Relaxed surfaces of GeSc4Te3 (P63/mmc)

Miller indices refer to the conventional cell with roughly a = 4.1 Å, c = 26.8 Å. A slab's termination, or an adsorbate's site, needn't be the most stable one. Unless it was free, the lattice is the bulk crystal's, which may come from another functional.

A (10-10) slab (6 Ge, 24 Sc and 18 Te atoms), relaxed in r2SCAN:
48
Lattice="4.0962 0 0 0 27.0293 0 0 0 26.7248" pbc="T T F"
Te 2.048 16.887 7.558
Te 2.048 23.657 7.558
Sc 0 15.109 8.95
Sc 0 18.454 8.871
Sc 0 22.09 8.871
Sc 0 25.435 8.95
Te 2.048 6.757 9.452
Ge 2.048 13.611 9.837
Ge 2.048 26.933 9.837
Te 2.048 20.272 9.961
Sc 0 5.191 10.86
Sc 0 8.324 10.86
Sc 0 1.232 11.01
Sc 0 12.283 11.01
Te 0 16.861 11.254
Te 0 23.683 11.254
Te 2.048 3.307 11.864
Te 2.048 10.208 11.864
Sc 2.048 14.935 12.284
Sc 2.048 25.609 12.284
Sc 2.048 18.567 12.405
Sc 2.048 21.977 12.405
Te 0 6.757 13.211
Ge 0 0 13.362
Ge 0 13.515 13.362
Te 0 20.272 13.513
Sc 2.048 5.052 14.319
Sc 2.048 8.463 14.319
Sc 2.048 1.42 14.441
Sc 2.048 12.094 14.441
Te 2.048 16.822 14.861
Te 2.048 23.722 14.861
Te 0 3.346 15.471
Te 0 10.169 15.471
Sc 0 14.746 15.715
Sc 0 25.798 15.715
Sc 0 18.705 15.865
Sc 0 21.839 15.865
Te 2.048 6.757 16.764
Ge 2.048 0.097 16.888
Ge 2.048 13.418 16.888
Te 2.048 20.272 17.272
Sc 0 1.595 17.775
Sc 0 11.92 17.775
Sc 0 4.94 17.854
Sc 0 8.575 17.854
Te 2.048 3.372 19.167
Te 2.048 10.143 19.167

A (10-16) slab (8 Ge, 32 Sc and 24 Te atoms), relaxed in r2SCAN:
64
Lattice="4.0962 0 0 0 34.4037 0 0 0 26.829" pbc="T T F"
Te 0 11.211 7.836
Sc 0 18.112 7.894
Te 0 15.301 7.956
Sc 2.048 13.212 8.268
Te 0 32.148 8.951
Sc 0 8.609 9.071
Ge 2.048 18.966 9.156
Ge 0 1.749 9.26
Te 0 5.763 9.306
Sc 2.048 3.444 9.507
Sc 2.048 34.278 9.453
Sc 0 29.519 9.995
Te 0 22.47 10.129
Sc 2.048 16.32 10.221
Te 0 26.629 10.209
Sc 2.048 24.445 10.541
Sc 0 11.394 10.843
Te 2.048 9.312 10.869
Sc 0 19.35 10.98
Te 2.048 13.463 11.06
Sc 2.048 6.446 11.404
Te 2.048 30.084 11.844
Sc 0 1.457 11.983
Ge 0 16.793 11.964
Sc 0 32.298 12.015
Ge 2.048 34.07 12.113
Te 2.048 3.686 12.398
Sc 2.048 27.219 12.372
Te 2.048 20.218 12.994
Sc 0 22.342 13.017
Sc 0 14.274 13.12
Te 2.048 24.453 13.372
Te 0 7.044 13.457
Sc 2.048 17.223 13.709
Sc 2.048 9.156 13.812
Te 0 11.28 13.835
Te 0 27.811 14.431
Sc 0 4.278 14.457
Ge 0 31.831 14.716
Sc 2.048 30.041 14.846
Sc 2.048 33.603 14.814
Ge 2.048 14.704 14.865
Te 0 1.414 14.985
Sc 0 25.052 15.425
Sc 2.048 12.147 15.849
Te 0 18.035 15.769
Sc 2.048 20.104 15.986
Te 0 22.185 15.96
Sc 0 7.052 16.288
Te 2.048 4.869 16.62
Sc 0 15.178 16.608
Te 2.048 9.028 16.7
Sc 2.048 1.978 16.834
Sc 0 28.054 17.323
Sc 0 31.623 17.376
Te 2.048 25.735 17.523
Ge 2.048 29.748 17.569
Ge 0 12.531 17.673
Sc 2.048 22.889 17.758
Te 2.048 33.753 17.878
Sc 0 18.286 18.561
Sc 2.048 13.385 18.935
Te 2.048 16.197 18.873
Te 2.048 20.287 18.993

A (0001) slab (2 Ge, 8 Sc and 6 Te atoms), relaxed in r2SCAN with the first 10 atoms held:
16
Lattice="4.0962 0 0 -2.0481 3.5474 0 0 0 40.0242" pbc="T T F"
Sc 0 2.365 12.651
Te 2.048 1.182 14.391
Sc 0 2.365 16.296
Ge 0 0 17.678
Sc 2.048 1.182 19.06
Te 0 2.365 20.965
Sc 2.048 1.182 22.704
Te 0 0 24.435
Sc 2.048 1.182 26.166
Te 0 2.365 27.905
Te 2.048 1.182 7.438
Sc 0 2.365 8.966
Te 0 0 10.896
Sc 2.048 1.182 29.798
Ge 0 0 31.24
Sc 0 2.365 32.365

A (10-12) slab (8 Ge, 32 Sc and 24 Te atoms), relaxed in r2SCAN:
64
Lattice="4.0962 0 0 0 27.9449 0 0 0 28.6248" pbc="T T F"
Te 0 6.487 7.285
Te 0 16.791 7.719
Sc 0 25.884 8.242
Sc 2.048 4.569 8.292
Sc 2.048 14.729 8.688
Te 0 2.598 8.758
Sc 2.048 7.694 8.992
Ge 0 13.07 9.208
Ge 2.048 27.081 9.169
Te 0 23.312 9.349
Sc 2.048 18.016 9.357
Sc 2.048 11.51 10.093
Te 0 9.297 10.412
Sc 2.048 21.515 10.364
Sc 0 0.158 10.712
Te 0 19.517 10.849
Te 2.048 5.613 10.916
Sc 2.048 25.035 11.128
Te 2.048 15.934 11.315
Sc 0 3.607 11.486
Sc 0 13.795 11.893
Te 2.048 1.682 12.285
Sc 0 7.043 12.386
Ge 0 26.111 12.583
Ge 2.048 12.176 12.671
Sc 0 17.344 12.84
Te 2.048 22.668 12.951
Sc 0 10.518 13.334
Sc 0 20.662 13.556
Te 2.048 8.409 13.962
Sc 2.048 27.166 14.053
Te 0 4.717 14.232
Te 2.048 18.725 14.392
Sc 0 24.221 14.572
Te 0 15.032 14.663
Sc 2.048 2.78 15.069
Sc 2.048 12.924 15.291
Te 0 0.774 15.673
Sc 2.048 6.097 15.785
Ge 0 11.265 15.954
Ge 2.048 25.275 16.042
Sc 2.048 16.399 16.239
Te 0 21.76 16.34
Sc 2.048 9.647 16.732
Sc 2.048 19.835 17.139
Te 0 7.508 17.31
Sc 0 26.352 17.496
Te 0 17.828 17.709
Te 2.048 3.925 17.776
Sc 2.048 23.283 17.913
Te 2.048 14.145 18.213
Sc 0 1.927 18.261
Sc 0 11.931 18.532
Te 2.048 0.129 19.276
Sc 0 5.426 19.268
Ge 2.048 10.372 19.417
Ge 0 24.305 19.456
Sc 0 15.747 19.633
Sc 0 8.713 19.936
Te 2.048 20.843 19.867
Sc 0 18.873 20.333
Sc 2.048 25.503 20.383
Te 2.048 6.651 20.906
Te 2.048 16.954 21.34

A (10-18) slab (10 Ge, 40 Sc and 30 Te atoms), relaxed in r2SCAN:
80
Lattice="4.0962 0 0 0 39.1916 0 0 0 26.4501" pbc="T T F"
Te 0 0.404 7.493
Te 0 10.327 7.51
Sc 2.048 2.408 8.076
Te 0 4.631 8.056
Te 0 24.266 8.096
Sc 0 7.558 8.189
Sc 2.048 12.412 8.22
Ge 0 14.316 8.262
Sc 0 36.59 8.257
Ge 0 34.034 8.405
Sc 2.048 16.005 8.611
Te 0 18.427 8.704
Sc 0 21.367 8.738
Sc 2.048 26.228 8.823
Te 0 28.391 8.983
Sc 0 31.439 9.196
Te 2.048 7.906 10.09
Te 2.048 37.209 10.143
Sc 2.048 34.162 10.201
Sc 2.048 4.985 10.279
Sc 0 0.094 10.445
Sc 0 10.094 10.558
Te 2.048 21.738 10.613
Ge 2.048 11.876 10.826
Te 2.048 2.119 10.874
Sc 2.048 18.813 10.859
Ge 2.048 31.497 10.876
Sc 0 13.669 10.954
Sc 0 23.791 11.048
Sc 2.048 28.819 11.37
Te 2.048 15.888 11.485
Te 2.048 25.828 11.599
Te 0 5.323 12.425
Te 0 34.598 12.498
Sc 0 31.57 12.697
Sc 0 2.449 12.909
Sc 2.048 7.51 13.046
Te 0 19.11 13.033
Sc 2.048 36.626 13.01
Ge 0 9.321 13.225
Ge 0 28.916 13.225
Sc 2.048 11.132 13.404
Sc 2.048 21.207 13.44
Te 0 38.723 13.417
Sc 0 16.192 13.541
Sc 0 26.263 13.754
Te 0 13.318 14.026
Te 0 23.235 13.952
Te 2.048 32.005 14.851
Te 2.048 2.754 14.965
Sc 2.048 29.014 15.08
Sc 0 34.042 15.402
Sc 0 4.972 15.496
Ge 2.048 6.765 15.624
Te 2.048 16.522 15.576
Ge 2.048 26.336 15.574
Sc 2.048 39.02 15.591
Te 2.048 36.095 15.837
Sc 0 8.547 15.892
Sc 0 18.548 16.005
Sc 2.048 13.656 16.171
Sc 2.048 23.671 16.249
Te 2.048 20.623 16.308
Te 2.048 10.735 16.36
Sc 0 26.394 17.255
Te 0 29.442 17.467
Sc 2.048 31.605 17.627
Te 0 0.215 17.746
Sc 0 36.466 17.712
Sc 2.048 2.636 17.839
Ge 0 23.799 18.045
Ge 0 4.325 18.188
Sc 2.048 6.229 18.231
Sc 0 21.243 18.193
Sc 0 11.083 18.261
Te 0 14.01 18.394
Sc 2.048 16.233 18.374
Te 0 33.566 18.355
Te 0 8.315 18.94
Te 0 18.238 18.957

A (10-11) slab (6 Ge, 24 Sc and 18 Te atoms), relaxed in r2SCAN with the first 20 atoms held:
48
Lattice="4.0962 0 0 2.0481 27.2611 0 0 0 26.9626" pbc="T T F"
Te 4.096 19.176 11.44
Te 4.096 2.028 11.575
Sc 2.048 10.952 11.553
Te 2.048 15.582 12.161
Ge 4.096 25.876 12.32
Te 4.096 8.91 12.478
Sc 4.096 13.539 13.086
Te 2.048 22.463 13.064
Te 2.048 5.315 13.199
Sc 4.096 17.153 13.56
Sc 2.048 27.092 13.672
Sc 4.096 20.585 14.01
Sc 4.096 3.445 14.146
Ge 2.048 12.015 14.078
Sc 4.096 24.198 14.485
Sc 4.096 6.877 14.596
Te 2.048 18.715 14.957
Te 2.048 1.566 15.092
Sc 4.096 10.491 15.071
Te 4.096 15.12 15.678
Sc 4.096 25.197 8.027
Te 4.096 16.034 8.604
Ge 2.048 26.533 8.777
Te 4.096 22.744 9.403
Te 4.096 5.789 9.542
Sc 2.048 14.029 9.76
Sc 2.048 17.482 10.076
Sc 2.048 0.287 10.315
Ge 4.096 12.43 10.506
Sc 2.048 21.056 10.603
Sc 2.048 4.029 10.714
Sc 2.048 24.644 10.969
Sc 2.048 7.195 11.127
Ge 2.048 25.405 15.848
Te 2.048 8.456 15.905
Sc 2.048 13.026 16.522
Te 4.096 21.928 16.655
Te 4.096 4.84 16.816
Sc 2.048 16.823 17.029
Sc 4.096 26.707 17.005
Sc 2.048 20.06 17.405
Sc 2.048 2.832 17.621
Ge 4.096 11.59 17.615
Sc 2.048 6.598 18.059
Sc 2.048 9.996 18.346
Te 4.096 18.218 18.59
Te 4.096 1.057 18.654
Te 4.096 8.036 19.524

A (20-21) slab (12 Ge, 48 Sc and 36 Te atoms), relaxed in r2SCAN with the first 45 atoms held:
96
Lattice="4.0962 0 0 2.0481 54.1748 0 0 0 28.0496" pbc="T T F"
Sc 2.048 0.837 11.761
Te 4.096 19.764 11.818
Te 2.048 36.79 11.75
Sc 2.048 4.474 11.999
Sc 2.048 41.449 12.056
Sc 2.048 7.928 12.226
Ge 4.096 26.507 12.26
Sc 2.048 45.086 12.294
Sc 2.048 11.565 12.465
Sc 2.048 48.54 12.521
Te 4.096 33.25 12.703
Te 2.048 16.224 12.77
Sc 2.048 52.176 12.76
Te 4.096 2.66 13.065
Ge 4.096 39.992 13.145
Te 2.048 23.149 13.225
Te 4.096 9.586 13.52
Sc 2.048 27.808 13.531
Te 4.096 46.735 13.588
Sc 4.096 14.245 13.826
Sc 2.048 31.445 13.769
Sc 2.048 34.899 13.996
Ge 4.096 53.478 14.03
Sc 4.096 17.882 14.064
Sc 2.048 38.536 14.235
Sc 4.096 21.336 14.291
Te 2.048 6.046 14.473
Sc 4.096 24.973 14.53
Te 2.048 43.195 14.54
Te 4.096 29.632 14.835
Ge 2.048 12.789 14.915
Te 2.048 50.121 14.995
Sc 4.096 0.605 15.301
Te 4.096 36.558 15.29
Te 2.048 19.532 15.358
Sc 4.096 4.241 15.539
Sc 4.096 41.216 15.596
Sc 4.096 7.696 15.766
Ge 2.048 26.274 15.8
Sc 4.096 44.853 15.834
Sc 4.096 11.332 16.005
Sc 4.096 48.307 16.061
Te 2.048 33.017 16.243
Te 4.096 15.991 16.31
Sc 4.096 51.944 16.3
Te 2.048 43.619 7.453
Te 2.048 50.631 7.915
Sc 4.096 25.56 8.026
Ge 2.048 26.94 8.692
Sc 4.096 41.742 8.752
Sc 4.096 45.145 8.83
Te 2.048 33.59 8.972
Sc 4.096 48.938 9.078
Te 4.096 16.449 9.191
Sc 4.096 52.332 9.445
Te 4.096 23.196 9.552
Ge 2.048 40.192 9.581
Te 2.048 46.975 9.962
Sc 4.096 28.064 10.156
Sc 4.096 31.904 10.233
Sc 2.048 14.518 10.473
Sc 4.096 35.025 10.518
Ge 2.048 53.766 10.459
Sc 2.048 17.986 10.567
Te 4.096 6.286 10.824
Sc 4.096 38.845 10.771
Sc 2.048 21.588 10.859
Sc 2.048 25.19 10.991
Te 4.096 43.423 11.092
Te 2.048 29.98 11.166
Ge 4.096 12.977 11.324
Te 4.096 50.351 11.545
Te 2.048 2.431 16.515
Ge 2.048 39.805 16.733
Te 4.096 22.848 16.843
Sc 4.096 27.647 16.881
Te 2.048 9.359 16.968
Te 2.048 46.495 17.235
Sc 2.048 13.954 17.288
Sc 4.096 31.09 17.256
Sc 2.048 17.778 17.548
Sc 4.096 34.797 17.499
Sc 4.096 38.264 17.587
Ge 2.048 53.19 17.601
Sc 2.048 21.032 17.713
Te 4.096 5.807 18.098
Te 2.048 29.384 18.405
Ge 4.096 12.592 18.474
Sc 2.048 0.448 18.617
Te 2.048 36.337 18.863
Sc 2.048 3.843 18.983
Te 4.096 19.271 19.015
Sc 2.048 7.638 19.231
Sc 2.048 11.048 19.306
Te 4.096 2.15 20.145
Te 4.096 9.165 20.605
